Relaxed crystal structures

HfZrNi6 (P63/mmc), relaxed in r2SCAN:
{"group": "P6_3/mmc", "cell": {"a": 5.248, "c": 8.51}, "sites": [["Hf", "2a", 0, 0, 0], ["Zr", "2c", "1/3", "2/3", 0.25], ["Ni", "6g", 0.5, 0, 0], ["Ni", "6h", 0.8221, 0.6442, 0.25]]}

HfV2 (P63/mmc), relaxed in r2SCAN:
{"group": "P6_3/mmc", "cell": {"a": 5.3, "c": 8.222}, "sites": [["Hf", "4f", "1/3", "2/3", 0.0626], ["V", "2a", 0, 0, 0], ["V", "6h", 0.8287, 0.6574, 0.25]]}

Hf2V3Re (P63/mmc), relaxed in r2SCAN:
{"group": "P6_3/mmc", "cell": {"a": 5.257, "c": 8.186}, "sites": [["Hf", "4f", "1/3", "2/3", 0.0616], ["Re", "2a", 0, 0, 0], ["V", "6h", 0.8296, 0.6592, 0.25]]}

Hf3Sn (P63/mmc), relaxed in PBEsol:
{"group": "P6_3/mmc", "cell": {"a": 6.192, "c": 5.041}, "sites": [["Sn", "2c", "1/3", "2/3", 0.25], ["Hf", "6h", 0.8339, 0.6678, 0.25]]}

HfCu3 (P63/mmc), relaxed in r2SCAN:
{"group": "P6_3/mmc", "cell": {"a": 5.563, "c": 4.208}, "sites": [["Hf", "2c", "1/3", "2/3", 0.25], ["Cu", "6h", 0.8483, 0.6966, 0.25]]}

HfWNi6 (P63/mmc), relaxed in r2SCAN:
{"group": "P6_3/mmc", "cell": {"a": 5.152, "c": 8.414}, "sites": [["Hf", "2a", 0, 0, 0], ["W", "2c", "1/3", "2/3", 0.25], ["Ni", "6g", 0.5, 0, 0], ["Ni", "6h", 0.8212, 0.6424, 0.25]]}

Hf2TiW3 (P63/mmc), relaxed in r2SCAN:
{"group": "P6_3/mmc", "cell": {"a": 5.325, "c": 8.856}, "sites": [["Hf", "4f", "1/3", "2/3", 0.0631], ["Ti", "2a", 0, 0, 0], ["W", "6h", 0.8307, 0.6614, 0.25]]}

Hf2Bi (P63/mmc), relaxed in PBEsol:
{"group": "P6_3/mmc", "cell": {"a": 3.38, "c": 14.12}, "sites": [["Hf", "4f", "1/3", "2/3", 0.0812], ["Bi", "2b", 0, 0, 0.25]]}

Hf2In (P63/mmc), relaxed in r2SCAN:
{"group": "P6_3/mmc", "cell": {"a": 3.225, "c": 15.066}, "sites": [["Hf", "4f", "1/3", "2/3", 0.0803], ["In", "2d", "2/3", "1/3", 0.25]]}

HfTiCu (P63/mmc), relaxed in r2SCAN:
{"group": "P6_3/mmc", "cell": {"a": 4.437, "c": 5.998}, "sites": [["Hf", "2a", 0, 0, 0], ["Cu", "2c", "1/3", "2/3", 0.25], ["Ti", "2d", "1/3", "2/3", 0.75]]}

Pd2HfGa (P63/mmc), relaxed in PBEsol:
{"group": "P6_3/mmc", "cell": {"a": 4.256, "c": 8.433}, "sites": [["Hf", "2c", "1/3", "2/3", 0.25], ["Ga", "2a", 0, 0, 0], ["Pd", "4f", "1/3", "2/3", 0.5868]]}

Hf2Hg (P63/mmc), relaxed in r2SCAN:
{"group": "P6_3/mmc", "cell": {"a": 3.204, "c": 14.827}, "sites": [["Hf", "4f", "1/3", "2/3", 0.0811], ["Hg", "2d", "2/3", "1/3", 0.25]]}

Hf2Hg (P63/mmc), relaxed in r2SCAN:
{"group": "P6_3/mmc", "cell": {"a": 3.239, "c": 14.582}, "sites": [["Hf", "4f", "1/3", "2/3", 0.081], ["Hg", "2b", 0, 0, 0.25]]}

Hf2Au (P63/mmc), relaxed in r2SCAN:
{"group": "P6_3/mmc", "cell": {"a": 3.268, "c": 13.576}, "sites": [["Hf", "4f", "1/3", "2/3", 0.0879], ["Au", "2b", 0, 0, 0.25]]}
